Relaxed structures from a DFT study of a C vacancy near the interface of SiO2 on 4H-SiC(11-20)

They can include metastable forms and reference structures, such as a clean host or a free molecule. Learned potentials proposed many of the starting structures, and made any amorphous part.

A periodic cell (C79H4O57Si106, charge -3, net moment 1 μB), relaxed in r2SCAN:
246
Lattice="10.6618 0 0 0 10.0772 0 0.455 0.5969 26.1351" pbc="T T T"
C 8.099 2.118 0.518
Si 2.813 0.153 0.606
C 2.815 2.084 0.573
C 4.556 7.086 0.64
C 6.424 9.522 0.605
Si 8.12 0.207 0.722
Si 4.569 5.201 0.728
C 10.053 7.225 0.736
Si 6.35 7.628 0.67
Si 1.019 2.641 0.795
Si 6.319 2.721 0.789
C 0.931 4.537 0.781
C 6.333 4.594 0.818
Si 9.919 5.355 0.803
C 1.092 9.521 0.75
Si 1.182 7.678 0.898
C 3.681 9.622 2.123
Si 5.444 0.137 2.167
Si 0.148 0.174 2.25
Si 3.684 2.675 2.197
Si 9.013 2.728 2.159
C 3.683 4.557 2.227
C 7.283 7.098 2.209
Si 9.047 7.782 2.245
C 9.023 9.666 2.223
C 5.45 2.032 2.254
C 0.11 2.061 2.266
C 9.026 4.621 2.275
Si 1.917 5.174 2.302
Si 7.243 5.221 2.325
Si 3.73 7.732 2.263
C 1.988 7.044 2.369
C 2.776 2.103 3.717
C 8.12 2.082 3.722
C 4.63 7.071 3.74
C 6.337 9.603 3.689
Si 2.941 0.171 3.82
Si 8.077 0.184 3.767
Si 6.319 2.647 3.818
Si 1.021 2.694 3.796
C 1.016 4.581 3.823
C 6.345 4.555 3.815
Si 4.578 5.21 3.784
Si 9.916 5.23 3.816
C 9.926 7.13 3.784
Si 1.066 7.752 3.844
Si 6.364 7.751 3.758
C 1.057 9.629 3.769
Si 0.15 0.172 5.309
C 5.419 2.034 5.317
C 0.127 2.07 5.327
Si 3.674 2.686 5.292
Si 9.01 2.689 5.291
C 3.684 4.586 5.317
C 9.015 4.584 5.332
Si 1.932 5.247 5.339
Si 7.23 5.208 5.335
C 7.248 7.107 5.309
Si 9.016 7.747 5.314
Si 3.81 7.91 5.312
C 9.008 9.631 5.296
Si 5.003 10.057 5.282
C 1.957 7.134 5.35
Si 2.927 0.155 6.755
Si 8.076 0.163 6.821
C 8.114 2.061 6.834
Si 6.318 2.654 6.82
Si 6.343 7.747 6.843
Si 1.052 7.759 6.848
C 2.778 2.099 6.854
Si 1.027 2.699 6.863
C 1.021 4.594 6.871
C 6.349 4.56 6.869
Si 4.578 5.213 6.85
Si 9.915 5.226 6.852
C 4.6 7.072 6.876
C 9.921 7.119 6.854
C 1.036 9.635 6.852
C 6.326 9.606 6.853
C 5.447 2.056 8.4
C 10.778 2.072 8.411
Si 3.666 2.685 8.365
Si 9.003 2.686 8.366
C 3.688 4.573 8.404
C 9.019 4.578 8.392
Si 1.919 5.216 8.391
Si 7.24 5.208 8.381
C 1.923 7.111 8.404
C 7.259 7.097 8.39
Si 3.705 7.739 8.363
Si 9.024 7.741 8.375
C 3.687 9.611 8.439
C 9.015 9.625 8.381
Si 5.452 10.23 8.364
Si 10.802 10.253 8.365
C 2.78 2.057 9.919
C 8.113 2.065 9.928
Si 1.012 2.691 9.935
Si 6.334 2.681 9.919
C 1.026 4.58 9.948
C 6.357 4.571 9.94
Si 4.583 5.209 9.914
Si 9.914 5.212 9.908
C 4.593 7.098 9.919
C 9.925 7.106 9.926
Si 1.035 7.737 9.918
Si 6.366 7.731 9.903
C 1.01 9.626 9.943
C 6.347 9.617 9.942
Si 2.792 10.239 9.917
Si 8.119 10.243 9.904
Si 3.662 2.678 11.429
Si 8.997 2.69 11.449
Si 3.706 7.718 11.426
Si 9.05 7.737 11.447
C 5.438 2.065 11.491
C 10.767 2.082 11.521
C 3.693 4.562 11.471
C 9.032 4.579 11.46
Si 1.928 5.212 11.468
Si 7.253 5.206 11.453
C 1.929 7.106 11.469
C 7.281 7.103 11.453
C 3.674 9.604 11.491
C 9.006 9.623 11.463
Si 5.439 10.247 11.454
Si 10.781 10.258 11.465
C 2.73 2.034 12.93
C 4.649 7.036 12.916
Si 6.383 7.74 12.948
C 8.078 2.046 13.001
Si 6.324 2.686 13.032
C 6.375 4.57 13.028
Si 4.594 5.16 12.997
Si 9.947 5.231 12.961
C 9.953 7.113 13.011
Si 1.072 7.745 13.004
C 0.996 9.62 13.022
C 6.305 9.629 13.006
Si 2.764 10.23 13.001
Si 8.083 10.225 12.982
Si 1.013 2.724 13.057
C 1.077 4.622 13.057
Si 3.562 2.593 14.441
Si 8.967 2.73 14.438
Si 3.857 7.681 14.403
C 9.033 4.611 14.484
Si 7.281 5.3 14.493
C 2.072 7.206 14.541
C 7.261 7.16 14.508
Si 9.02 7.703 14.522
C 3.717 9.522 14.504
C 8.986 9.557 14.476
Si 10.695 10.215 14.51
C 5.351 2.039 14.573
C 10.71 2.035 14.593
C 3.721 4.499 14.598
Si 1.986 5.324 14.595
Si 5.448 10.22 14.583
H 8.491 9.932 15.379
H 2.877 2.09 15.65
O 0.958 5.057 15.836
O 4.757 7.262 15.752
O 3.064 9.466 15.845
O 5.473 2.697 15.892
O 6.434 5.011 15.87
Si 10.011 5.315 15.909
O 9.696 6.925 15.864
O 0.561 9.472 15.877
O 6.195 9.467 15.856
O 8.439 2.346 15.971
O 0.329 2.426 16.012
Si 4.985 4.287 15.982
Si 6.295 7.818 15.967
Si 1.779 8.405 15.958
Si 9.671 2.811 16.942
O 9.598 4.431 17.227
O 4.358 4.616 17.429
O 6.942 7.482 17.432
O 1.642 7.6 17.35
O 9.655 2.075 18.35
Si 1.728 7.792 18.942
Si 7.168 8.114 18.914
Si 4.555 4.282 18.984
O 8.61 8.871 18.981
O 3.304 8.054 19.207
O 5.865 9.053 19.151
O 3.957 2.837 19.3
O 6.124 4.291 19.349
O 0.632 8.918 19.357
O 3.742 10.448 19.609
O 1.408 6.468 19.829
Si 9.314 2.114 19.924
O 3.774 5.351 19.887
Si 4.412 9.026 19.855
Si 9.836 9.204 20.013
O 7.199 7.066 20.135
O 7.764 2.442 20.185
Si 3.301 1.742 20.26
O 1.703 1.954 20.268
O 9.693 0.66 20.467
O 10.18 3.208 20.731
Si 6.865 3.689 20.662
Si 2.481 5.702 20.787
Si 0.998 2.964 21.323
O 7.736 4.863 21.325
O 1.778 4.378 21.361
O 9.739 8.392 21.391
O 4.589 8.644 21.409
Si 7.175 6.35 21.592
O 5.773 3.259 21.741
O 3.725 1.768 21.81
O 3.015 6.614 22.012
O 5.65 6.356 22.141
Si 4.407 7.368 22.398
Si 5.002 2.209 22.69
O 8.11 7.013 22.718
O 1.015 2.304 22.799
Si 8.995 8.361 22.832
O 5.932 0.94 22.961
O 8.004 9.6 23.085
Si 7.216 0.673 23.928
O 8.087 2.046 23.912
O 4.407 7.887 23.904
O 4.526 2.912 24.035
O 10.039 3.775 24.031
O 10.136 8.286 23.968
Si 0.858 3.147 24.186
O 2.231 4.027 24.317
O 7.603 4.576 24.427
Si 8.647 3.313 24.773
Si 3.634 3.674 25.148
Si 3.963 8.363 25.391
Si 10.299 8.985 25.427
O 3.844 10 25.413
O 6.481 10.45 25.35
O 4.324 5.104 25.518
Si 7.768 5.792 25.53
O 7.456 7.415 25.451
O 0.951 9.972 25.522
O 9.136 10.12 25.5
O 0.753 2.47 25.643
H 6.022 2.891 25.739
O 9.382 5.641 25.687
O 2.472 7.75 25.693
H 1.915 5.536 26.051

A periodic cell (C79H4O57Si106, charge -3, net moment 1 μB), relaxed in r2SCAN:
246
Lattice="10.6618 0 0 0 10.0772 0 0.455 0.5969 26.1351" pbc="T T T"
C 8.107 2.122 0.521
Si 2.826 0.156 0.637
C 2.826 2.087 0.584
C 6.432 9.526 0.61
Si 8.13 0.212 0.723
Si 4.574 5.206 0.741
C 4.561 7.091 0.655
C 10.061 7.228 0.742
Si 6.353 7.63 0.676
Si 1.03 2.644 0.802
Si 6.327 2.726 0.791
C 0.94 4.54 0.788
C 6.34 4.598 0.823
Si 9.928 5.358 0.807
C 1.105 9.522 0.762
Si 1.19 7.68 0.91
Si 5.448 0.144 2.169
Si 3.691 2.679 2.208
Si 9.027 2.733 2.16
C 3.691 4.564 2.241
C 7.288 7.103 2.214
Si 9.055 7.783 2.249
C 3.688 9.629 2.167
C 9.038 9.669 2.218
Si 0.16 0.174 2.256
C 5.461 2.038 2.259
C 0.121 2.061 2.27
C 9.033 4.625 2.278
Si 1.923 5.176 2.312
Si 7.25 5.226 2.329
Si 3.735 7.741 2.287
C 1.993 7.045 2.382
C 2.785 2.101 3.724
C 8.133 2.087 3.722
C 6.387 9.61 3.679
Si 8.116 0.191 3.758
Si 1.03 2.691 3.802
Si 6.336 2.66 3.813
C 1.02 4.578 3.83
C 6.348 4.565 3.82
Si 4.578 5.233 3.801
Si 9.922 5.229 3.821
C 4.626 7.102 3.772
C 9.925 7.128 3.789
Si 6.368 7.745 3.764
C 1.047 9.625 3.778
Si 2.933 0.17 3.905
Si 1.067 7.75 3.856
Si 5.225 10.075 5.215
Si 0.142 0.163 5.315
C 5.445 2.025 5.314
C 0.131 2.062 5.329
Si 3.683 2.672 5.293
Si 9.021 2.689 5.294
C 3.691 4.578 5.325
C 9.019 4.58 5.335
Si 1.936 5.246 5.346
Si 7.236 5.208 5.34
C 7.251 7.105 5.314
Si 9.018 7.741 5.319
C 9.008 9.628 5.299
C 1.943 7.127 5.363
Si 3.782 8.02 5.379
Si 2.84 10.13 6.689
Si 8.094 0.164 6.829
C 2.789 2.049 6.836
C 8.123 2.06 6.838
Si 6.331 2.656 6.827
Si 6.342 7.74 6.846
C 6.345 9.611 6.843
Si 1.038 2.677 6.861
C 1.025 4.577 6.875
C 6.351 4.558 6.87
Si 4.578 5.217 6.852
Si 9.917 5.213 6.858
C 4.602 7.077 6.885
C 9.909 7.104 6.863
Si 1.033 7.743 6.856
C 0.976 9.616 6.875
C 5.451 2.05 8.397
C 10.78 2.063 8.414
Si 3.664 2.663 8.352
Si 9.008 2.682 8.372
C 3.686 4.559 8.4
C 9.018 4.571 8.398
Si 1.919 5.206 8.394
Si 7.239 5.202 8.384
C 1.919 7.102 8.409
C 7.254 7.094 8.395
Si 3.702 7.732 8.366
Si 9.018 7.732 8.382
C 3.68 9.606 8.412
C 9.002 9.617 8.395
Si 5.442 10.227 8.353
Si 10.783 10.244 8.381
C 2.78 2.049 9.915
C 8.111 2.058 9.931
Si 1.012 2.683 9.937
Si 6.332 2.675 9.92
C 6.354 4.565 9.942
Si 4.578 5.198 9.913
Si 9.913 5.204 9.913
C 4.586 7.088 9.924
C 9.921 7.098 9.931
Si 1.032 7.728 9.922
Si 6.358 7.723 9.906
C 1.007 9.616 9.946
C 6.335 9.61 9.935
Si 2.79 10.232 9.9
Si 8.108 10.236 9.909
C 1.025 4.572 9.952
Si 3.659 2.669 11.426
Si 3.7 7.71 11.429
C 5.436 2.057 11.49
C 10.765 2.074 11.522
Si 8.995 2.683 11.453
C 3.69 4.553 11.472
C 9.029 4.572 11.464
Si 1.925 5.204 11.471
Si 7.25 5.199 11.455
C 1.925 7.097 11.473
C 7.276 7.096 11.455
Si 9.045 7.73 11.452
C 3.667 9.596 11.483
C 9 9.616 11.466
Si 5.431 10.24 11.451
Si 10.778 10.25 11.468
C 2.727 2.027 12.928
C 4.644 7.028 12.919
C 8.075 2.039 13.004
Si 6.32 2.679 13.032
C 6.371 4.562 13.03
Si 4.59 5.152 12.999
Si 9.943 5.223 12.965
C 9.948 7.106 13.015
Si 1.068 7.737 13.008
Si 6.378 7.732 12.951
C 0.991 9.612 13.025
C 6.299 9.622 13.003
Si 2.759 10.223 12.997
Si 8.078 10.218 12.985
Si 1.01 2.716 13.059
C 1.074 4.614 13.061
Si 3.558 2.586 14.44
Si 8.964 2.723 14.441
Si 3.853 7.674 14.406
C 9.029 4.604 14.488
Si 7.277 5.293 14.496
C 2.068 7.199 14.546
C 7.256 7.154 14.512
Si 9.015 7.696 14.526
C 3.713 9.516 14.501
C 8.981 9.551 14.479
Si 10.691 10.208 14.514
C 5.347 2.032 14.573
C 10.708 2.029 14.595
C 3.717 4.491 14.6
Si 1.982 5.317 14.598
Si 5.443 10.213 14.581
H 8.487 9.926 15.382
H 2.873 2.082 15.648
O 0.954 5.051 15.84
O 4.752 7.258 15.757
O 3.058 9.464 15.841
O 5.471 2.689 15.892
O 6.429 5.005 15.873
Si 10.007 5.309 15.913
O 9.691 6.919 15.868
O 0.555 9.464 15.88
O 6.19 9.462 15.854
O 8.438 2.339 15.976
O 0.328 2.421 16.013
Si 4.982 4.279 15.985
Si 6.291 7.814 15.971
Si 1.776 8.4 15.96
Si 9.672 2.805 16.945
O 9.596 4.425 17.23
O 4.356 4.608 17.433
O 6.938 7.484 17.438
O 1.644 7.6 17.357
O 9.662 2.071 18.355
Si 1.73 7.798 18.948
Si 7.168 8.118 18.919
Si 4.557 4.285 18.99
O 8.611 8.874 18.985
O 3.307 8.056 19.213
O 5.865 9.059 19.155
O 3.976 2.833 19.313
O 6.126 4.306 19.356
O 0.633 8.925 19.359
O 3.737 10.448 19.621
O 1.409 6.478 19.841
Si 9.317 2.118 19.928
O 3.768 5.35 19.889
Si 4.413 9.029 19.862
Si 9.838 9.208 20.017
O 7.2 7.075 20.145
O 7.767 2.452 20.182
Si 3.307 1.746 20.271
O 1.711 1.968 20.274
O 9.691 0.664 20.474
O 10.182 3.211 20.736
Si 6.87 3.698 20.665
Si 2.482 5.708 20.796
Si 1 2.972 21.331
O 7.741 4.87 21.33
O 1.773 4.389 21.375
O 9.744 8.396 21.395
O 4.595 8.647 21.416
Si 7.18 6.357 21.601
O 5.78 3.263 21.744
O 3.731 1.771 21.821
O 3.023 6.618 22.021
O 5.657 6.363 22.155
Si 4.413 7.375 22.409
Si 5.011 2.215 22.697
O 8.121 7.016 22.725
O 1.021 2.308 22.804
Si 9.005 8.366 22.838
O 5.941 0.946 22.968
O 8.01 9.602 23.093
Si 7.226 0.678 23.934
O 8.098 2.05 23.915
O 4.41 7.9 23.914
O 4.539 2.92 24.043
O 10.05 3.781 24.039
O 10.148 8.293 23.972
Si 0.869 3.15 24.193
O 2.243 4.027 24.325
O 7.611 4.579 24.432
Si 8.657 3.318 24.777
Si 3.645 3.676 25.158
Si 3.971 8.367 25.407
Si 10.312 8.991 25.433
O 3.862 10.005 25.444
O 6.492 10.459 25.358
O 4.331 5.107 25.53
Si 7.774 5.796 25.535
O 7.459 7.419 25.457
O 0.965 9.977 25.532
O 9.146 10.123 25.503
O 0.764 2.472 25.649
H 6.03 2.894 25.743
O 9.388 5.647 25.692
O 2.479 7.754 25.703
H 1.925 5.539 26.058

A periodic cell (C79H4O57Si106, charge -3, net moment 1 μB), relaxed in r2SCAN:
246
Lattice="10.6618 0 0 0 10.0772 0 0.455 0.5969 26.1351" pbc="T T T"
C 8.106 2.119 0.519
Si 2.82 0.15 0.624
C 2.825 2.08 0.585
C 4.552 7.079 0.649
C 6.428 9.523 0.611
Si 8.124 0.209 0.72
Si 4.569 5.195 0.74
C 10.05 7.225 0.739
Si 6.342 7.629 0.672
Si 1.029 2.636 0.798
Si 6.327 2.725 0.792
C 0.935 4.533 0.783
C 6.337 4.597 0.822
Si 9.924 5.354 0.802
C 1.097 9.515 0.757
Si 1.181 7.673 0.905
C 3.693 9.617 2.138
Si 5.446 0.144 2.176
Si 3.691 2.658 2.22
Si 9.03 2.729 2.156
C 3.687 4.553 2.245
C 7.269 7.114 2.216
Si 9.039 7.781 2.245
C 9.021 9.666 2.219
Si 0.149 0.166 2.251
C 5.466 2.038 2.263
C 0.123 2.052 2.267
C 9.027 4.623 2.272
Si 1.918 5.164 2.309
Si 7.245 5.236 2.325
Si 3.728 7.732 2.276
C 1.984 7.036 2.377
C 2.804 2.044 3.744
C 8.14 2.09 3.72
C 6.358 9.625 3.716
Si 8.107 0.192 3.766
Si 1.044 2.661 3.803
Si 6.354 2.687 3.804
C 1.018 4.551 3.821
C 6.349 4.582 3.815
Si 4.573 5.237 3.801
Si 9.92 5.218 3.815
C 4.61 7.111 3.776
C 9.906 7.116 3.779
Si 1.039 7.735 3.843
Si 6.35 7.757 3.775
C 1.03 9.61 3.766
Si 2.953 10.118 3.883
Si 0.155 0.157 5.311
Si 5.237 0.166 5.287
C 0.136 2.054 5.33
C 5.485 2.098 5.319
Si 3.693 2.675 5.294
Si 9.028 2.689 5.293
C 3.684 4.58 5.32
C 9.019 4.58 5.334
Si 1.917 5.217 5.341
Si 7.239 5.218 5.337
C 7.246 7.113 5.312
Si 9.013 7.742 5.316
Si 3.605 8.01 5.311
C 9.014 9.629 5.299
C 1.882 7.076 5.353
Si 2.95 10.113 6.698
Si 8.107 0.169 6.829
C 2.806 2.045 6.834
C 8.133 2.068 6.842
Si 6.352 2.692 6.838
Si 4.572 5.241 6.838
C 4.575 7.114 6.843
Si 6.326 7.753 6.831
C 6.35 9.626 6.838
Si 1.05 2.666 6.86
C 1.024 4.564 6.877
C 6.353 4.586 6.873
Si 9.919 5.213 6.856
C 9.902 7.106 6.862
Si 1.026 7.741 6.853
C 1.02 9.615 6.857
Si 3.675 2.672 8.347
C 5.463 2.062 8.396
C 10.792 2.062 8.414
Si 9.021 2.687 8.373
C 3.693 4.572 8.392
C 9.021 4.578 8.397
Si 1.922 5.208 8.389
Si 7.242 5.219 8.384
C 1.92 7.104 8.402
C 7.246 7.11 8.387
Si 3.703 7.739 8.357
Si 9.016 7.739 8.377
C 3.699 9.608 8.432
C 9.018 9.623 8.39
Si 0.146 10.245 8.367
Si 5.456 10.238 8.362
C 2.79 2.057 9.913
C 8.122 2.065 9.93
Si 1.021 2.688 9.935
Si 6.343 2.684 9.921
C 1.03 4.577 9.95
C 6.361 4.574 9.94
Si 4.584 5.205 9.909
Si 9.919 5.211 9.911
C 4.591 7.094 9.916
C 9.923 7.105 9.927
Si 1.037 7.733 9.916
Si 6.361 7.732 9.904
C 1.018 9.621 9.942
C 6.351 9.62 9.936
Si 2.799 10.24 9.905
Si 8.124 10.244 9.907
Si 3.668 2.677 11.425
Si 3.706 7.716 11.423
Si 9.051 7.736 11.449
C 5.445 2.066 11.489
C 10.774 2.08 11.521
Si 9.004 2.69 11.452
C 3.697 4.56 11.469
C 9.035 4.579 11.462
Si 1.931 5.21 11.468
Si 7.257 5.207 11.454
C 1.93 7.103 11.469
C 7.282 7.104 11.451
C 3.677 9.604 11.485
C 9.011 9.622 11.464
Si 5.441 10.248 11.451
Si 10.788 10.256 11.464
C 2.736 2.033 12.926
C 4.65 7.035 12.914
Si 6.385 7.739 12.948
C 8.083 2.046 13.003
Si 6.329 2.686 13.031
C 6.379 4.569 13.028
Si 4.597 5.159 12.996
Si 9.95 5.23 12.963
C 9.955 7.112 13.012
Si 1.075 7.744 13.004
C 1 9.619 13.022
C 6.308 9.629 13.002
Si 2.768 10.229 12.997
Si 8.087 10.224 12.983
Si 1.018 2.722 13.057
C 1.081 4.621 13.058
Si 3.566 2.592 14.438
Si 8.972 2.729 14.44
Si 3.859 7.68 14.401
C 9.036 4.61 14.486
Si 7.284 5.299 14.495
C 2.075 7.206 14.542
C 7.263 7.16 14.508
Si 9.023 7.702 14.524
C 3.72 9.521 14.501
C 8.989 9.557 14.477
Si 10.699 10.214 14.511
C 5.355 2.038 14.571
C 10.716 2.035 14.593
C 3.724 4.497 14.597
Si 1.989 5.323 14.595
Si 5.451 10.219 14.58
H 8.496 9.932 15.38
H 2.881 2.087 15.646
O 0.961 5.057 15.837
O 4.759 7.262 15.751
O 3.067 9.468 15.841
O 5.478 2.696 15.89
O 6.436 5.011 15.871
Si 10.014 5.315 15.911
O 9.698 6.925 15.865
O 0.564 9.471 15.877
O 6.198 9.466 15.853
O 8.445 2.345 15.974
O 0.335 2.426 16.012
Si 4.988 4.285 15.982
Si 6.297 7.818 15.968
Si 1.783 8.405 15.958
Si 9.679 2.811 16.944
O 9.603 4.431 17.229
O 4.359 4.612 17.429
O 6.941 7.484 17.434
O 1.647 7.603 17.353
O 9.665 2.074 18.352
Si 1.728 7.794 18.945
Si 7.166 8.117 18.917
Si 4.556 4.28 18.985
O 8.609 8.873 18.983
O 3.305 8.05 19.214
O 5.862 9.055 19.153
O 3.974 2.827 19.301
O 6.124 4.301 19.354
O 0.631 8.919 19.359
O 3.732 10.443 19.619
O 1.405 6.47 19.832
Si 9.317 2.116 19.924
O 3.765 5.342 19.886
Si 4.41 9.025 19.861
Si 9.835 9.205 20.016
O 7.197 7.07 20.14
O 7.766 2.448 20.177
Si 3.304 1.744 20.265
O 1.708 1.967 20.268
O 9.692 0.662 20.469
O 10.18 3.208 20.736
Si 6.869 3.692 20.662
Si 2.478 5.703 20.79
Si 0.998 2.968 21.328
O 7.739 4.866 21.327
O 1.77 4.386 21.372
O 9.736 8.395 21.394
O 4.593 8.644 21.415
Si 7.175 6.352 21.595
O 5.78 3.256 21.742
O 3.728 1.772 21.814
O 3.017 6.616 22.013
O 5.651 6.355 22.146
Si 4.408 7.368 22.404
Si 5.007 2.211 22.694
O 8.111 7.014 22.722
O 1.019 2.303 22.801
Si 8.995 8.363 22.837
O 5.933 0.94 22.967
O 8.002 9.599 23.095
Si 7.218 0.676 23.936
O 8.09 2.048 23.914
O 4.404 7.885 23.911
O 4.536 2.914 24.041
O 10.047 3.773 24.037
O 10.139 8.287 23.969
Si 0.866 3.143 24.191
O 2.24 4.02 24.323
O 7.606 4.576 24.43
Si 8.652 3.314 24.775
Si 3.642 3.668 25.157
Si 3.96 8.356 25.4
Si 10.304 8.986 25.429
O 3.849 9.994 25.43
O 6.481 10.466 25.362
O 4.327 5.099 25.529
Si 7.77 5.794 25.532
O 7.455 7.417 25.457
O 0.959 9.968 25.526
O 9.141 10.121 25.5
O 0.762 2.464 25.646
H 6.027 2.893 25.745
O 9.384 5.642 25.687
O 2.468 7.744 25.698
H 1.92 5.532 26.054

A periodic cell (C79H4O57Si106, charge -2), relaxed in r2SCAN:
246
Lattice="10.6618 0 0 0 10.0772 0 0.455 0.5969 26.1351" pbc="T T T"
C 8.061 2.147 0.526
C 2.791 2.121 0.588
C 6.362 9.56 0.644
Si 2.76 0.194 0.673
Si 8.058 0.241 0.734
Si 4.535 5.239 0.743
C 4.51 7.125 0.689
C 10.006 7.258 0.75
Si 6.298 7.666 0.693
Si 0.987 2.668 0.786
Si 6.288 2.76 0.793
C 0.898 4.566 0.78
C 6.3 4.635 0.828
Si 9.884 5.387 0.799
C 1.034 9.55 0.758
Si 1.135 7.707 0.907
Si 8.989 2.758 2.149
Si 0.06 0.194 2.227
Si 5.385 0.189 2.227
Si 3.661 2.722 2.198
C 3.66 4.608 2.249
C 7.219 7.15 2.244
C 8.941 9.688 2.233
C 0.078 2.078 2.255
C 5.428 2.08 2.276
C 8.99 4.652 2.27
Si 1.882 5.195 2.3
Si 7.213 5.268 2.326
Si 3.673 7.772 2.309
Si 8.997 7.805 2.255
C 3.617 9.665 2.258
C 1.944 7.064 2.377
C 2.755 2.14 3.707
C 8.113 2.112 3.721
C 0.938 9.622 3.721
Si 8.067 0.217 3.791
Si 0.987 2.705 3.786
Si 6.34 2.725 3.801
C 0.981 4.577 3.809
C 6.323 4.619 3.818
Si 9.886 5.235 3.813
Si 4.545 5.261 3.814
C 9.879 7.131 3.782
C 4.554 7.175 3.838
Si 1.002 7.74 3.838
Si 6.322 7.78 3.813
C 6.281 9.655 3.787
Si 2.699 0.243 3.866
Si 0.125 0.152 5.302
C 0.122 2.051 5.311
C 5.495 2.132 5.323
Si 3.687 2.703 5.28
Si 9.02 2.693 5.295
C 3.679 4.591 5.318
C 9.008 4.582 5.332
Si 1.894 5.19 5.337
Si 7.234 5.221 5.346
C 1.862 7.046 5.343
C 7.238 7.114 5.32
Si 9.005 7.743 5.327
C 8.994 9.63 5.296
Si 5.389 0.236 5.436
Si 3.608 7.781 5.456
Si 3.111 10.011 6.308
C 2.839 2.006 6.765
C 8.147 2.055 6.842
Si 1.074 2.627 6.833
C 1.065 9.582 6.775
Si 8.159 0.159 6.855
Si 6.374 2.689 6.858
C 1.028 4.534 6.868
C 6.372 4.569 6.88
Si 4.59 5.181 6.862
Si 9.923 5.192 6.858
C 4.612 7.038 6.884
C 9.905 7.085 6.855
Si 1.023 7.727 6.853
Si 6.359 7.726 6.862
C 6.422 9.607 6.88
Si 3.693 2.615 8.314
C 3.743 9.566 8.324
Si 0.216 10.213 8.327
C 0.163 2.033 8.389
C 5.486 2.034 8.391
Si 9.051 2.663 8.373
C 3.702 4.523 8.387
C 9.041 4.554 8.396
Si 1.936 5.177 8.383
Si 7.266 5.196 8.397
C 1.937 7.075 8.386
C 7.272 7.088 8.395
Si 3.722 7.714 8.373
Si 9.044 7.717 8.384
C 9.076 9.602 8.38
Si 5.481 10.207 8.377
Si 2.839 10.198 9.829
C 2.815 2.018 9.881
C 8.149 2.039 9.92
Si 1.048 2.654 9.922
Si 6.367 2.656 9.921
C 1.052 4.546 9.939
C 6.382 4.546 9.937
Si 4.601 5.167 9.909
Si 9.942 5.183 9.912
C 4.614 7.057 9.912
C 9.948 7.078 9.922
Si 1.062 7.704 9.91
Si 6.383 7.705 9.915
C 1.056 9.589 9.909
C 6.389 9.592 9.932
Si 8.166 10.219 9.903
Si 3.69 2.641 11.405
Si 9.031 2.662 11.446
Si 3.73 7.686 11.417
Si 9.077 7.709 11.449
C 3.707 9.575 11.435
Si 5.472 10.22 11.444
Si 10.823 10.227 11.443
C 5.47 2.037 11.48
C 10.801 2.051 11.502
C 3.717 4.525 11.458
C 9.058 4.551 11.456
Si 1.953 5.179 11.462
Si 7.279 5.179 11.456
C 1.953 7.074 11.458
C 7.306 7.076 11.451
C 9.044 9.595 11.453
C 2.76 2.003 12.904
C 4.672 7.006 12.905
Si 6.407 7.711 12.95
C 8.107 2.019 12.99
Si 1.043 2.694 13.045
Si 6.352 2.659 13.028
C 6.4 4.542 13.023
C 1.103 4.593 13.048
Si 4.618 5.128 12.99
Si 9.972 5.203 12.96
C 9.978 7.085 13.006
Si 1.098 7.715 12.998
C 1.028 9.591 13
C 6.333 9.602 12.993
Si 2.796 10.2 12.962
Si 8.113 10.198 12.973
Si 3.587 2.563 14.423
Si 8.995 2.704 14.429
Si 3.88 7.652 14.394
C 9.057 4.584 14.478
Si 7.304 5.273 14.494
C 7.284 7.134 14.509
C 2.096 7.179 14.536
Si 9.044 7.677 14.521
C 3.746 9.493 14.472
C 9.014 9.531 14.463
Si 10.724 10.19 14.493
C 5.376 2.012 14.566
C 10.739 2.009 14.579
C 3.743 4.469 14.586
Si 2.011 5.296 14.589
Si 5.474 10.193 14.573
H 8.524 9.912 15.366
H 2.891 2.056 15.623
O 4.776 7.238 15.745
O 0.983 5.03 15.829
O 6.217 9.441 15.845
O 3.08 9.455 15.806
O 5.487 2.668 15.886
O 6.453 4.981 15.866
Si 10.036 5.289 15.906
O 9.721 6.899 15.859
Si 1.802 8.387 15.949
O 0.582 9.449 15.86
O 8.464 2.317 15.958
O 0.353 2.399 15.999
Si 5.003 4.26 15.979
Si 6.313 7.794 15.97
Si 9.695 2.783 16.932
O 9.621 4.402 17.219
O 4.367 4.606 17.418
O 6.942 7.463 17.443
O 1.659 7.608 17.356
O 9.668 2.052 18.342
Si 1.703 7.818 18.95
Si 7.15 8.108 18.923
Si 4.543 4.319 18.985
O 8.58 8.883 18.991
O 5.841 9.038 19.148
O 3.264 8.111 19.243
O 3.925 2.89 19.331
O 6.109 4.327 19.363
O 0.591 8.931 19.353
O 3.788 10.498 19.635
O 1.389 6.496 19.843
Si 9.309 2.131 19.911
O 3.768 5.412 19.867
Si 4.402 9.052 19.875
Si 9.803 9.225 20.02
O 7.76 2.476 20.16
O 7.18 7.078 20.162
Si 3.289 1.774 20.276
O 1.687 1.953 20.273
O 9.664 0.681 20.482
O 10.174 3.234 20.709
Si 6.858 3.709 20.661
Si 2.476 5.732 20.784
Si 0.988 2.988 21.307
O 1.788 4.392 21.347
O 7.714 4.877 21.356
O 9.696 8.423 21.407
O 4.583 8.668 21.432
Si 7.152 6.364 21.617
O 5.774 3.252 21.741
O 3.684 1.813 21.837
O 3.005 6.631 22.027
O 5.633 6.382 22.189
Si 4.388 7.397 22.421
Si 4.974 2.24 22.698
O 8.088 7.027 22.749
O 0.983 2.343 22.793
Si 8.955 8.387 22.843
O 5.872 0.953 23.002
O 7.95 9.611 23.131
O 8.039 2.064 23.932
O 4.371 7.935 23.933
Si 7.162 0.694 23.954
O 4.516 2.967 24.043
O 10.003 3.799 24.047
O 10.099 8.319 23.981
Si 0.827 3.175 24.178
O 2.2 4.058 24.328
O 7.561 4.602 24.443
Si 8.607 3.337 24.772
Si 3.607 3.709 25.147
Si 3.926 8.392 25.422
Si 10.26 9.017 25.432
O 6.427 10.503 25.394
O 4.282 5.143 25.543
Si 7.731 5.83 25.53
O 7.408 7.455 25.483
O 0.924 9.993 25.522
O 3.832 10.03 25.518
O 9.091 10.144 25.533
O 0.733 2.49 25.637
O 9.344 5.684 25.685
O 2.432 7.783 25.711
H 5.978 2.928 25.756
H 1.879 5.563 26.047
